Relaxed structures from a DFT study of interstitial B in GaAlAs2 (P-4m2)

They can include metastable forms and reference structures, such as a clean host or a free molecule. Learned potentials proposed many of the starting structures, and made any amorphous part.

A periodic cell (Al24As48BGa24, charge +1), relaxed in r2SCAN:
97
Lattice="8.0284 0 -11.3381 4.0142 12.0426 -5.6691 8.0284 4.0142 11.3381" pbc="T T T"
Al 10.027 6.02 -14.158
Al 9.897 9.939 -13.975
As 10.056 12.046 -12.757
As 14.052 12.048 -12.743
As 9.955 7.944 -12.604
Ga 12.041 8.005 -11.27
Ga 8.036 12.003 -11.317
Ga 12.051 12.036 -11.31
Ga 7.95 8.004 -11.216
As 8.033 1.993 -10.136
As 12.048 5.998 -9.87
As 12.033 10.037 -9.89
As 16.09 14.071 -9.856
As 8.004 6.001 -9.841
As 7.99 10.045 -9.836
Al 10.005 1.976 -8.571
Al 5.999 6.006 -8.465
Al 10.035 6 -8.467
Al 10.023 10.029 -8.473
Al 14.043 10.047 -8.482
Al 14.065 14.053 -8.474
As 6.05 3.962 -7.109
As 10.012 3.963 -7.101
As 6.022 8.047 -7.065
As 10.026 8.018 -7.073
As 14.047 8.039 -7.085
As 9.964 12.03 -7.06
As 14.029 12.049 -7.064
As 5.851 12.194 -7.07
Ga 8.029 3.993 -5.654
Ga 12.033 3.991 -5.67
Ga 12.037 8.035 -5.666
Ga 12 12.041 -5.655
Ga 8.033 8.008 -5.637
Ga 7.926 12.077 -5.648
Ga 16.044 12.05 -5.649
Ga 4.031 10.991 -4.891
As 12.025 6.02 -4.267
As 4.04 1.951 -4.239
As 8.041 1.998 -4.219
As 4.031 5.836 -4.226
As 8.04 6 -4.226
As 7.995 10.035 -4.238
As 12.027 10.039 -4.24
As 16.055 10.05 -4.239
As 12.059 14.037 -4.228
As 16.089 14.072 -4.245
As 4.017 9.158 -3.612
Al 14.046 6.111 -2.894
Al 6.032 1.986 -2.808
Al 6.05 5.976 -2.802
Al 10.051 6.018 -2.813
Al 10.023 10.044 -2.824
Al 14.038 10.08 -2.837
Al 14.068 14.068 -2.823
Al 6.166 9.927 -2.62
As 2.031 4.038 -1.411
As 6.065 3.985 -1.388
As 10.109 4.015 -1.394
As 14.227 4.177 -1.407
As 10.035 8.032 -1.409
As 14.039 8.081 -1.439
As 10.031 12.052 -1.415
As 14.053 12.066 -1.401
As 6.097 7.916 -1.27
B 16.06 4.546 -0.354
Ga 4.042 4.019 0.015
Ga 8.084 4 0.027
Ga 12.152 4.062 0.009
Ga 12.047 8.059 -0.001
Ga 16.053 8.115 -0.038
Ga 12.037 12.049 0
Ga 8.053 12.066 0.035
Ga 8.099 7.985 0.106
As 4.023 2.02 1.443
As 12.046 6.051 1.424
As 8.026 10.047 1.449
As 12.044 10.056 1.436
As 12.04 14.061 1.415
As 8.06 5.978 1.485
Al 6.037 2.016 2.849
Al 14.087 5.992 2.754
Al 10.039 10.07 2.842
Al 6.033 6.016 2.866
Al 10.061 6.019 2.868
Al 10.1 14.126 2.886
Al 13.977 14.116 2.891
As 10.047 8.049 4.24
As 6.024 4.012 4.27
As 10.057 4.018 4.27
As 10.037 12.084 4.273
Ga 12.059 7.905 5.637
Ga 8.034 8.06 5.649
Ga 12.045 11.772 5.633
Ga 8.038 4.032 5.675
As 8.033 6.062 7.06
Al 10.041 6.098 8.453

A periodic cell (Al24As48BGa24, charge -1), relaxed in r2SCAN:
97
Lattice="8.0284 0 -11.3381 4.0142 12.0426 -5.6691 8.0284 4.0142 11.3381" pbc="T T T"
Al 10.062 10.02 -14.176
As 10.138 12.1 -12.891
As 10.05 7.992 -12.808
As 14.043 12.041 -12.741
Ga 8.057 4.071 -11.341
Ga 12.007 8.021 -11.337
Ga 12.023 12.051 -11.329
Ga 7.965 0.071 -11.223
B 8.046 10.075 -10.759
As 8.032 6.108 -9.955
As 8.024 2.106 -9.88
As 12.033 6.014 -9.91
As 11.988 10.027 -9.896
As 16.056 14.049 -9.895
As 8.001 10.759 -8.941
Al 10.028 2.018 -8.472
Al 6.04 6.015 -8.521
Al 10.014 6.009 -8.515
Al 14.019 10.039 -8.497
Al 14.039 14.044 -8.489
Al 10.141 10.012 -8.256
Al 5.878 10.005 -8.231
As 6.004 4.042 -7.077
As 10.03 4.024 -7.064
As 14.044 8.027 -7.078
As 14.049 12.043 -7.066
As 5.983 7.937 -7.01
As 10.064 7.941 -7.014
As 5.906 12.101 -6.959
As 10.128 12.095 -6.966
Ga 8.01 4.017 -5.657
Ga 16.058 12.043 -5.653
Ga 8.018 12.053 -5.658
Ga 4.014 3.949 -5.631
Ga 12.042 4.019 -5.645
Ga 3.988 7.983 -5.618
Ga 8.024 8.021 -5.638
Ga 12.062 7.986 -5.62
Ga 12.092 12.088 -5.574
As 4.022 1.862 -4.336
As 8.017 2.009 -4.235
As 4.005 5.976 -4.235
As 8.022 6.014 -4.212
As 12.06 6.001 -4.187
As 4.013 10.03 -4.249
As 8.025 10.04 -4.233
As 12.046 10.019 -4.235
As 16.058 10.027 -4.242
As 16.056 14.048 -4.221
As 12.05 14.093 -4.199
Al 2.052 1.947 -2.854
Al 5.982 1.958 -2.848
Al 2.02 5.987 -2.84
Al 6 6.012 -2.815
Al 10.03 6.02 -2.808
Al 14.072 6.014 -2.791
Al 6.009 10.041 -2.832
Al 10.037 10.044 -2.826
Al 14.042 10.02 -2.838
Al 14.042 14.068 -2.812
As 14.028 12.024 -1.461
As 2.014 3.983 -1.448
As 5.993 3.988 -1.431
As 10.023 4.01 -1.406
As 14.043 4.014 -1.38
As 5.993 8.038 -1.421
As 10.027 8.04 -1.411
As 14.059 8.036 -1.404
As 10.042 12.048 -1.399
Ga 16.086 15.938 -0.305
Ga 16.061 12.168 -0.069
Ga 3.995 4.006 0.002
Ga 8 4.011 -0.009
Ga 12.024 4.01 0.021
Ga 12.039 8.038 0.002
Ga 7.998 8.051 -0.014
Ga 8.026 12.047 0.008
Ga 12.067 12.044 0.01
As 7.981 6.043 1.384
As 12.027 6.035 1.422
As 8.011 10.043 1.434
As 12.038 10.039 1.432
As 4.007 2.013 1.453
As 12.073 14.05 1.455
Al 6.008 6.019 2.847
Al 9.984 6.077 2.785
Al 14.055 6.1 2.815
Al 10.026 10.041 2.845
Al 6.017 2.016 2.86
Al 10.046 14.056 2.854
As 9.961 4.085 4.155
As 10.04 8.04 4.249
As 6.026 4.017 4.281
As 10.035 12.043 4.263
Ga 8.052 4.028 5.692
Ga 8.035 8.025 5.669
As 8.038 6.027 7.112

A periodic cell (Al24As48BGa24, charge -2, atomic moments summing to 0.4 μB), relaxed in r2SCAN:
97
Lattice="8.0284 0 -11.3381 4.0142 12.0426 -5.6691 8.0284 4.0142 11.3381" pbc="T T T"
Al 10.073 10.059 -14.196
As 10.034 8.073 -12.783
As 9.985 11.993 -12.686
As 14.091 11.964 -12.672
Ga 12.027 8.024 -11.336
Ga 12.032 12.012 -11.329
Ga 8.032 0.088 -11.127
As 8.03 6.326 -10.033
As 12.023 6.011 -9.913
As 12.031 10.016 -9.887
As 7.995 10.155 -9.86
As 16.067 14.047 -9.894
As 8.052 3.301 -9.689
B 8.021 1.343 -9.547
Al 6.085 5.982 -8.558
Al 9.821 1.833 -8.503
Al 6.242 1.854 -8.516
Al 9.97 5.961 -8.548
Al 10.02 10.021 -8.481
Al 14.046 10.027 -8.487
As 10.035 3.941 -7.115
As 6.018 3.956 -7.131
As 6.025 8.001 -7.122
As 10.02 7.983 -7.098
As 14.043 8.02 -7.08
As 10.005 12.047 -7.092
As 5.956 12.057 -7.052
As 14.04 12.056 -7.096
Ga 4.058 4.024 -5.668
Ga 8.022 4.011 -5.708
Ga 11.995 4.011 -5.66
Ga 4.041 8.003 -5.686
Ga 8.012 8.028 -5.669
Ga 12.021 8.02 -5.667
Ga 7.986 12.062 -5.67
Ga 12.013 12.075 -5.693
Ga 16.064 12.081 -5.689
Ga 3.993 0.054 -5.625
As 8.02 2.006 -4.255
As 4.041 6.031 -4.274
As 4.029 9.964 -4.279
As 11.994 10.071 -4.289
As 16.052 10.07 -4.274
As 11.995 14.071 -4.251
As 16.061 14.085 -4.257
As 4.002 2.049 -4.227
As 8.022 6.009 -4.249
As 12.039 6.021 -4.231
As 8.008 10.037 -4.244
Al 14.007 10.113 -2.909
Al 14.029 14.099 -2.869
Al 6.016 2.006 -2.838
Al 10.026 2.02 -2.842
Al 6.019 6.012 -2.828
Al 10.024 6.03 -2.832
Al 14.053 6.017 -2.833
Al 5.992 10.014 -2.822
Al 10.014 10.038 -2.828
As 13.981 8.108 -1.553
As 2.064 4.085 -1.549
As 14.037 12.107 -1.461
As 5.994 4.007 -1.409
As 10.034 4.025 -1.416
As 14.106 4.039 -1.388
As 6.025 8.009 -1.403
As 10.046 8.03 -1.401
As 10.021 12.048 -1.414
Ga 16.052 8.485 -0.346
Ga 3.968 3.994 0.019
Ga 8.012 4.027 -0.009
Ga 12.072 4.058 -0.016
Ga 8.032 8.019 0.016
Ga 12.079 8.02 0.017
Ga 12.044 12.061 -0.013
Ga 16.051 12.292 -0.05
Ga 8.044 12.004 0.063
As 8.048 6.018 1.442
As 12.065 10.045 1.412
As 12.036 14.066 1.416
As 3.896 1.991 1.46
As 12.151 6.023 1.458
As 8.053 10 1.474
Al 5.945 2.01 2.822
Al 6.013 6.012 2.835
Al 10.097 6.041 2.821
Al 10.07 10.033 2.852
Al 10.04 14.093 2.855
Al 14.021 14.073 2.872
As 10.037 4.043 4.244
As 10.051 12.058 4.237
As 5.992 4.01 4.253
As 10.059 8.033 4.261
Ga 8.018 4.026 5.649
Ga 8.037 8.04 5.664
As 8.025 6.029 7.082
Al 10.066 10.105 8.439
Al 10.023 6.009 8.51

A periodic cell (Al24As48BGa24, atomic moments summing to 0.5 μB), relaxed in r2SCAN:
97
Lattice="8.0284 0 -11.3381 4.0142 12.0426 -5.6691 8.0284 4.0142 11.3381" pbc="T T T"
Ga 11.438 11.254 -15.903
Al 9.975 9.954 -14.046
As 14.043 12.059 -12.771
As 10.04 12.032 -12.741
As 9.954 7.974 -12.63
Ga 12.041 8.016 -11.307
Ga 8.038 12.014 -11.296
Ga 12.045 12.039 -11.323
Ga 7.969 8.021 -11.226
As 8.055 2.039 -10.181
As 8.008 6.022 -9.853
As 12.054 6.011 -9.89
As 12.032 10.037 -9.902
As 16.093 14.078 -9.87
As 7.979 10.051 -9.835
Al 6.097 1.931 -8.611
Al 10.002 1.992 -8.596
Al 6.007 5.99 -8.474
Al 10.041 6.012 -8.485
Al 10.02 10.042 -8.487
Al 14.044 10.049 -8.502
As 6.043 3.937 -7.129
As 10.011 3.975 -7.117
As 6.033 8.028 -7.092
As 10.03 8.03 -7.088
As 14.059 8.041 -7.099
As 9.967 12.042 -7.069
As 14.033 12.054 -7.085
As 5.814 12.139 -7.014
Ga 4.033 3.899 -5.697
Ga 8.02 3.997 -5.673
Ga 12.029 4 -5.681
Ga 8.031 8.022 -5.652
Ga 12.042 8.051 -5.688
Ga 12.007 12.049 -5.669
Ga 7.919 12.069 -5.66
Ga 16.046 12.054 -5.662
As 4.034 5.871 -4.265
As 12.025 6.038 -4.288
As 12.04 10.049 -4.25
As 4.017 1.962 -4.224
As 8.036 2.003 -4.231
As 8.036 6.008 -4.246
As 8.025 10.042 -4.248
As 16.071 10.054 -4.246
As 12.06 14.049 -4.242
As 16.084 14.063 -4.248
As 4.09 9.184 -3.702
Al 14.047 6.122 -2.915
Al 6.025 1.998 -2.819
Al 10.049 2.021 -2.824
Al 2.026 6.042 -2.835
Al 6.037 6.005 -2.824
Al 10.049 6.023 -2.834
Al 10.037 10.043 -2.833
Al 14.05 10.091 -2.847
Al 14.067 14.068 -2.83
Al 6.147 9.952 -2.691
As 14.05 8.092 -1.453
As 2.04 4.045 -1.438
As 6.063 4.005 -1.407
As 10.111 4.021 -1.411
As 14.237 4.198 -1.436
As 10.046 8.032 -1.415
As 10.033 12.055 -1.424
As 14.057 12.072 -1.404
As 6.098 7.95 -1.303
B 16.056 4.487 -0.314
Ga 16.075 8.156 -0.061
Ga 4.041 4.025 0
Ga 8.084 4.011 0.006
Ga 12.17 4.048 -0.009
Ga 12.062 8.048 -0.007
Ga 8.039 12.073 0.013
Ga 12.04 12.051 -0.005
Ga 8.091 7.991 0.083
As 4.028 2.021 1.425
As 12.067 6.035 1.414
As 8.029 10.054 1.431
As 12.049 10.051 1.424
As 12.044 14.063 1.41
As 8.073 5.986 1.472
Al 6.037 2.019 2.835
Al 6.039 6.019 2.846
Al 10.041 10.078 2.83
Al 10.077 6.018 2.857
Al 10.101 14.138 2.881
Al 13.975 14.109 2.905
As 10.055 8.052 4.227
As 6.024 4.017 4.258
As 10.064 4.02 4.268
As 10.04 12.089 4.259
Ga 8.048 8.063 5.643
Ga 12.065 11.844 5.619
Ga 8.04 4.034 5.668
As 8.046 6.064 7.057
Al 10.029 6.047 8.5

A periodic cell (Al24As48BGa24, charge +2, atomic moments summing to 0.5 μB), relaxed in r2SCAN:
97
Lattice="8.0284 0 -11.3381 4.0142 12.0426 -5.6691 8.0284 4.0142 11.3381" pbc="T T T"
B 12.521 12.054 -14.494
As 13.89 12.046 -12.83
As 10.014 8.026 -12.736
As 9.934 12.048 -12.681
Ga 12.004 8.033 -11.305
Ga 11.918 12.046 -11.259
As 8.012 6.016 -9.882
As 12.029 6.03 -9.89
As 8 10.024 -9.883
As 12.022 10.031 -9.882
As 16.005 14.057 -9.92
As 8.008 1.862 -9.817
Al 10.105 2.111 -8.483
Al 10.027 6.038 -8.483
Al 10.007 10.042 -8.476
Al 14.025 10.047 -8.47
Al 14.02 14.043 -8.47
As 5.995 4.027 -7.068
As 6.034 8.035 -7.078
As 10.026 8.037 -7.074
As 14.035 8.034 -7.074
As 6.045 12.048 -7.114
As 10.016 12.047 -7.066
As 14.029 12.046 -7.059
As 10.004 4.053 -7.042
Ga 12.034 4.034 -5.655
Ga 8.037 8.011 -5.65
Ga 12.031 8.031 -5.658
Ga 7.986 4.019 -5.638
Ga 8.02 12.045 -5.647
Ga 12.022 12.042 -5.639
Ga 16.026 12.039 -5.634
As 3.992 2.031 -4.219
As 8.005 2.021 -4.216
As 4.001 6.042 -4.209
As 8.017 6.022 -4.221
As 12.019 6.031 -4.234
As 8.045 10.028 -4.243
As 12.039 10.028 -4.228
As 16.038 10.034 -4.224
As 16.03 14.048 -4.223
As 12.035 14.053 -4.232
As 4 10.193 -4.139
Al 5.994 2.013 -2.804
Al 6.018 6.017 -2.812
Al 10.024 6.019 -2.811
Al 14.028 6.036 -2.843
Al 6.096 9.934 -2.807
Al 10.044 10.014 -2.817
Al 14.039 10.034 -2.807
Al 18.036 10.05 -2.821
Al 14.026 14.06 -2.803
Al 17.979 14.072 -2.753
As 13.958 4.013 -1.453
As 2.025 4.017 -1.409
As 6.016 4.019 -1.401
As 10.017 4.015 -1.404
As 6.003 7.995 -1.361
As 10.031 8.022 -1.395
As 14.029 8.01 -1.387
As 10.046 12.046 -1.444
As 14.031 12.044 -1.405
Ga 4.025 4.042 0.02
Ga 8.019 4.017 0.021
Ga 11.997 4.014 0.039
Ga 8.036 8.016 0.03
Ga 12.023 8.037 0.039
Ga 16.072 8.106 -0.05
Ga 8.128 12.043 0.042
Ga 12.034 12.044 0.02
Ga 16.029 12.046 0.014
As 4.026 2.02 1.42
As 8.018 6.018 1.446
As 12.014 6.025 1.443
As 7.992 10.038 1.431
As 12.017 10.047 1.444
As 12.013 14.052 1.429
Al 6.024 2.032 2.847
Al 14.019 10.032 2.849
Al 10.005 14.034 2.82
Al 14.018 14.039 2.833
Al 6.011 6.034 2.853
Al 10.012 6.027 2.868
Al 13.962 6.007 2.916
Al 10.016 10.052 2.856
As 5.997 4.027 4.262
As 9.997 4.022 4.276
As 10.011 8.046 4.264
As 10.007 12.068 4.281
Ga 12.053 11.983 5.625
Ga 7.995 4.021 5.685
Ga 11.957 4.019 5.738
Ga 8.007 8.04 5.682
Ga 12.011 8.043 5.684
As 8.004 6.03 7.099
Al 10.009 6.042 8.498
Ga 7.992 4.016 11.15

A periodic cell (Al12As24BGa12, charge +3), relaxed in r2SCAN:
49
Lattice="-4.0142 -8.0284 -5.6691 4.0142 -8.0284 5.6691 -8.0284 4.0142 5.6691" pbc="T T T"
Al -2.008 -10.02 -2.824
Al -6.02 -6.097 -2.804
Al -2.004 -6.03 -2.628
As -5.889 -4.045 -1.507
As -2.009 -12.035 -1.43
As -5.995 -8.077 -1.42
As -2.009 -8.069 -1.36
As -1.977 -3.961 -1.395
Ga -7.816 -4.226 -0.057
Ga -4.01 -12.02 -0.01
Ga -4.021 -8.044 0.038
Ga 0.005 -8.047 0.036
Ga -0.004 -4.064 0.045
Ga -3.971 -4.034 0.027
Ga -0.206 -0.21 0.005
As 0.191 -14.088 1.298
As -8.208 -2.089 1.278
As -4.009 -10.052 1.432
As 0.011 -10.053 1.436
As -8.033 -6.094 1.423
As -0.006 -6.055 1.441
As -4.001 -6.025 1.414
As -4.064 -2.012 1.415
As -0.032 -2.091 1.484
Al -2.004 -10.03 2.816
Al -6.013 -9.92 2.796
Al -2.013 -6.029 2.842
Al -6.006 -5.948 2.787
Al -2.062 -2.054 2.86
Al -5.991 -2.011 2.907
As -2.018 -8.045 4.242
As 1.915 -8.012 4.211
As -6.006 -7.927 4.189
As -6.047 -4.009 4.264
As -2.002 -4.044 4.255
As -6.041 0.016 4.273
As -6.03 -11.866 4.432
Ga -8 -7.923 5.571
Ga -4.029 -7.937 5.598
Ga -0.055 -8.031 5.692
Ga -3.996 -4.008 5.654
Ga -3.993 -0.056 5.658
B -6.028 -10.711 6.155
As -3.998 -5.989 7.114
As 0.042 -5.994 7.091
As -4.013 -2.036 7.103
Al -1.976 -6.076 8.488
Al -6.017 -6.017 8.496
Al -6.022 -1.978 8.492

A periodic cell (Al12As24BGa12, charge +3), relaxed in r2SCAN:
49
Lattice="-4.0142 -8.0284 -5.6691 4.0142 -8.0284 5.6691 -8.0284 4.0142 5.6691" pbc="T T T"
Al -2.035 -5.987 -2.853
Al -5.977 -6.034 -2.834
As -2.027 -8.03 -1.495
As -1.98 -12.056 -1.436
As -6.018 -8.021 -1.413
As -6.042 -4.03 -1.432
As -1.988 -3.988 -1.443
Ga -4.015 -4.209 -0.122
Ga -3.929 -12.074 0.029
Ga -4.006 -8.12 -0.025
Ga -8.001 -8.017 0.01
Ga -12.015 -3.988 0.035
Ga -8.036 -4.022 -0.019
Ga -0.029 -3.976 0.018
Ga -0.329 -8.006 0.198
As 0.001 -14.015 1.401
As -3.988 -10.075 1.421
As 0.015 -10.053 1.413
As -3.953 -6.121 1.373
As -8.02 -6.004 1.399
As 0.037 -5.979 1.432
As -8.098 -1.991 1.365
As 0.01 -1.991 1.426
As -4.006 -2.198 1.535
Al -5.983 -6.088 2.713
Al -1.991 -10.068 2.827
Al -5.984 -10.008 2.836
Al -10.013 -6.055 2.822
Al -1.984 -6.029 2.828
Al -6.238 -1.758 2.843
B -4.642 -3.403 2.894
Al -1.887 -2.021 2.947
As -2.039 -8.053 4.226
As -5.997 -7.992 4.235
As -5.914 -3.995 4.211
As -6.027 -11.991 4.255
As 2.046 -8.035 4.258
As -1.911 -4.057 4.277
As -6.034 0.105 4.312
Ga -0.011 -7.718 5.464
Ga -8.011 -8.022 5.629
Ga -4.023 -7.992 5.665
Ga -3.826 -3.985 5.776
As -4.011 -6.018 7.097
As -3.983 -1.972 7.105
As 0.008 -6.027 7.159
Al -6.022 -5.994 8.496
Al -2.026 -5.958 8.528
Al -5.981 -2.013 8.51

A periodic cell (Al12As24BGa12, charge +1), relaxed in r2SCAN:
49
Lattice="-4.0142 -8.0284 -5.6691 4.0142 -8.0284 5.6691 -8.0284 4.0142 5.6691" pbc="T T T"
B -4.009 -8.022 -4.592
As -3.996 -6.12 -3.972
Al -1.919 -10.036 -2.676
Al -6.099 -6.017 -2.702
As -1.991 -12.121 -1.419
As -1.968 -8.002 -1.357
As -6.04 -3.985 -1.373
As -2.025 -3.925 -1.386
As -6.053 -8.012 -1.332
Ga -3.993 -7.984 0.013
Ga -8.064 -4.004 0.034
Ga -4.028 -4.002 0.049
Ga -0.01 -3.819 0.002
As -0.038 -10.154 1.333
As -3.955 -10.013 1.349
As -0.046 -5.916 1.333
As -8.066 -6.012 1.442
As -8.047 -1.987 1.419
As -4.007 -1.987 1.448
As -4.03 -6.011 1.454
As 0.003 -1.894 1.7
Al -5.973 -9.978 2.684
Al -1.991 -10.056 2.816
Al -6.051 -6.03 2.85
Al -1.996 -6.007 2.819
Al -6.04 -1.992 2.842
Al -9.926 -1.964 2.981
Al -2.095 -1.995 2.98
As -5.815 -12.053 3.946
As 1.813 -8.054 3.913
As -6.019 -8.082 4.213
As -1.968 -8.036 4.198
As -6.029 -4.011 4.237
As -6.041 0.04 4.235
As -2.012 -4.045 4.274
Ga -3.99 -8.058 5.598
Ga 0.042 -8.063 5.634
Ga -8.015 -8.228 5.66
Ga -8 -4.017 5.698
Ga -4.029 -4.033 5.657
Ga 0.015 -4.022 5.656
Ga -4.064 0.02 5.692
As -4.004 -6.066 7.022
As 0.083 -6.061 7.024
As -4.028 -2.011 7.05
Al -6.059 -6.119 8.341
Al -1.95 -6.103 8.354
Al -6.08 -1.942 8.364
Ga -4.016 -4.019 10.443

A periodic cell (Al24As48BGa24, charge +1), relaxed in r2SCAN:
97
Lattice="8.0284 0 -11.3381 4.0142 12.0426 -5.6691 8.0284 4.0142 11.3381" pbc="T T T"
B 12.049 12.024 -15.95
Al 9.96 10.021 -14.034
As 10.046 7.969 -12.734
As 10.016 12.035 -12.671
As 14.076 12.023 -12.681
Ga 8.025 3.858 -11.329
Ga 12.053 8.016 -11.309
Ga 12.05 12.035 -11.287
As 8.07 9.965 -9.979
As 16.02 14.026 -9.964
As 8.025 5.921 -9.925
As 12.041 6.004 -9.906
As 12.046 10.024 -9.894
As 8.034 1.891 -9.661
Al 6.024 6.025 -8.508
Al 10.029 6.003 -8.509
Al 10.027 10.029 -8.507
Al 14.064 10.035 -8.504
Al 14.059 14.046 -8.492
Al 5.95 2.005 -8.365
Al 10.123 1.993 -8.372
As 6.239 12.039 -7.393
As 10.045 4.031 -7.055
As 6.033 4.057 -7.063
As 6.018 8.048 -7.091
As 10.008 8.024 -7.116
As 14.048 8.024 -7.116
As 10.03 12.037 -7.088
As 14.053 12.039 -7.089
Ga 12.06 4.019 -5.67
Ga 4.027 4.093 -5.679
Ga 8.024 8.023 -5.671
Ga 12.023 8.047 -5.724
Ga 4.01 8.157 -5.658
Ga 8.026 12.029 -5.656
Ga 12.047 12.032 -5.669
Ga 16.057 12.034 -5.669
Ga 8.038 4.017 -5.637
As 4.064 2.065 -4.298
As 11.993 6.057 -4.31
As 12.041 10.016 -4.258
As 16.068 10.019 -4.262
As 12.047 14.038 -4.251
As 8.034 2.009 -4.223
As 8.025 6.028 -4.233
As 4.017 6.104 -4.241
As 8.009 10.021 -4.24
As 16.088 14.04 -4.243
As 4.017 10.116 -3.992
Al 14.01 6.099 -2.973
Al 14.06 10.007 -2.853
Al 6.023 2.012 -2.821
Al 6.022 6.024 -2.823
Al 10.037 6.022 -2.829
Al 10.038 10.017 -2.844
Al 10.036 14.035 -2.848
Al 14.062 14.04 -2.848
Al 6.103 10.016 -2.7
As 13.851 4.017 -1.72
As 14.066 12.016 -1.455
As 2.007 3.978 -1.418
As 6.023 4.015 -1.412
As 10.057 4.014 -1.412
As 6.049 7.992 -1.363
As 10.044 8.019 -1.413
As 14.056 7.995 -1.427
As 10.038 12.026 -1.444
Ga 4.015 4.007 0.002
Ga 8.04 4.005 0.003
Ga 12.064 4.011 0.019
Ga 8.061 8.009 0.039
Ga 12.052 8.023 0.001
Ga 16.06 11.947 -0.022
Ga 8.063 12.007 0.015
Ga 12.055 12.015 -0.05
Ga 16.026 16.051 0.031
As 3.997 1.998 1.421
As 8.049 6 1.437
As 12.075 6.02 1.431
As 8.056 10.024 1.447
As 12.06 10.036 1.409
As 12.05 14.023 1.365
Al 10.005 13.972 2.707
Al 14.094 13.961 2.708
Al 6.029 6.009 2.828
Al 10.057 6.013 2.838
Al 10.069 10.044 2.84
As 6.021 4.001 4.232
As 10.045 4.002 4.24
As 10.059 8.036 4.233
As 10.039 12.07 4.247
Ga 8.03 4.005 5.635
Ga 8.034 8.039 5.622
As 8.033 6.03 7.034
Al 10.079 6.099 8.375
Al 10.035 10.013 8.5
Ga 8.038 4.008 10.439

A periodic cell (Al12As24BGa12, charge +1), relaxed in r2SCAN:
49
Lattice="-4.0142 -8.0284 -5.6691 4.0142 -8.0284 5.6691 -8.0284 4.0142 5.6691" pbc="T T T"
Al -6.006 -6.012 -2.865
As -6.033 -8.036 -1.459
As -1.972 -7.904 -1.462
As -6.009 -4 -1.481
As -1.835 -11.775 -1.402
As -1.993 -3.941 -1.419
Ga -3.997 -7.92 -0.127
Ga -8.001 -3.972 -0.058
B -3.234 -11.324 -0.041
Ga -0.019 -7.96 0.023
Ga -4.011 -4.038 -0.037
Ga -0.026 -4.003 0.053
As -3.798 -9.92 1.275
As -7.98 -5.975 1.341
As 0.021 -13.994 1.393
As 0.093 -9.978 1.411
As -4.042 -6.03 1.363
As -4.003 -2.101 1.428
As -8.015 -1.987 1.388
As 0.03 -1.97 1.433
As -0.007 -5.977 1.488
Al -5.929 -10.099 2.714
Al -1.881 -10.008 2.826
Al -2.071 -6.092 2.779
Al -6.019 -6.018 2.807
Al -9.95 -5.841 2.753
Al -6.029 -2.016 2.825
Al -1.981 -2.022 2.83
Al -10.007 -1.9 2.807
Al 1.993 -5.899 2.931
As -5.918 -8.068 4.148
As -6.003 -12.049 4.202
As -1.981 -8.038 4.245
As -2.297 -4.096 4.152
As -6.104 -4.017 4.23
As 2.024 -7.95 4.281
As -6.069 -0.069 4.313
Ga -7.996 -12.001 5.669
Ga 0.007 -8.184 5.661
Ga -7.841 -7.966 5.671
Ga -3.981 -8.023 5.655
Ga -0.599 -4.691 5.698
Ga -4.183 -3.997 5.72
Ga -4.016 0.008 5.657
As -4.024 -6.022 7.09
As -4.029 -1.972 7.118
As -0.102 -6.361 7.267
Al -5.983 -5.941 8.536
Al -2.108 -6.109 8.606

A periodic cell (Al24As48BGa24, charge +1), relaxed in r2SCAN:
97
Lattice="8.0284 0 -11.3381 4.0142 12.0426 -5.6691 8.0284 4.0142 11.3381" pbc="T T T"
As 10.041 8.038 -12.754
As 10.099 12.046 -12.775
As 14.052 12.026 -12.779
Ga 12.049 8.025 -11.327
Ga 12.078 12.034 -11.33
As 8.02 2.006 -9.945
As 8.024 6.019 -9.939
As 12.06 6.022 -9.89
As 12.044 10.031 -9.911
As 8.025 10.051 -9.934
As 16.011 14.014 -9.915
Al 6.035 2.011 -8.516
Al 10.011 1.984 -8.524
Al 10.025 6.02 -8.514
Al 10.033 10.038 -8.505
Al 14.041 10.025 -8.487
Al 14.025 14.023 -8.488
As 6.007 4.019 -7.111
As 9.93 3.999 -7.125
As 6.011 8.02 -7.114
As 10.024 8.025 -7.103
As 14.061 8.017 -7.067
As 5.984 12.038 -7.146
As 10.032 12.038 -7.084
As 14.027 12.03 -7.064
Ga 4.039 4.049 -5.665
Ga 7.976 3.999 -5.665
Ga 11.861 3.972 -5.66
Ga 8.014 7.998 -5.684
Ga 12.028 8.015 -5.678
Ga 7.989 11.996 -5.725
Ga 4.173 0.06 -5.607
Ga 12.027 12.034 -5.644
Ga 15.996 12.076 -5.601
As 8.034 6.002 -4.252
As 12.054 5.99 -4.278
As 4.002 10.04 -4.262
As 7.997 10.009 -4.28
As 8.033 1.997 -4.247
As 4.098 2.061 -4.22
As 4.034 6.037 -4.24
As 12.02 10.014 -4.247
As 16.055 10.085 -4.2
As 12.028 14.06 -4.219
As 16.006 14.099 -4.187
Al 14.129 5.96 -2.956
Al 9.997 9.984 -2.863
Al 9.951 13.934 -2.923
Al 6.072 2.02 -2.795
Al 2.131 2.058 -2.793
Al 2.032 6.037 -2.826
Al 6.039 6.025 -2.825
Al 10.046 5.996 -2.844
Al 6.009 10.02 -2.847
Al 14.03 10.036 -2.843
Al 18.06 14.05 -2.836
Al 13.991 14.133 -2.739
As 14.058 4.002 -1.463
As 14.095 7.98 -1.506
As 2.043 4.047 -1.395
As 6.045 4.029 -1.399
As 10.03 3.994 -1.424
As 6.022 8.027 -1.414
As 10.029 7.995 -1.433
As 9.995 11.98 -1.447
As 14.039 12.054 -1.419
Ga 12.078 7.954 -0.08
Ga 12.011 11.859 -0.061
Ga 4.045 4.02 0.024
Ga 8.041 4.019 0.021
Ga 12.043 4.002 -0.027
Ga 8.026 8.02 0.006
Ga 16.062 8.025 -0.024
Ga 8.004 12.011 -0.006
Ga 16.055 12.046 -0.007
As 3.953 1.952 1.354
As 8.049 6.019 1.45
As 12.088 6.002 1.374
As 12.05 9.923 1.385
As 8.017 10.025 1.431
As 11.922 13.693 1.557
Al 10.104 6.151 2.773
Al 14.048 10.029 2.808
Al 10.042 10.07 2.811
Al 14.037 14.039 2.803
Al 6.042 6.011 2.861
Al 9.922 13.973 2.914
As 5.715 3.894 4.119
As 10.079 8.097 4.233
As 10.185 4.242 4.313
As 9.974 12.011 4.324
Ga 8.076 8.187 5.616
Ga 7.412 3.358 5.682
B 8.783 4.745 5.654
Ga 12.037 12.048 5.665
As 8.252 6.152 6.993
Ga 8.018 4.011 11.32
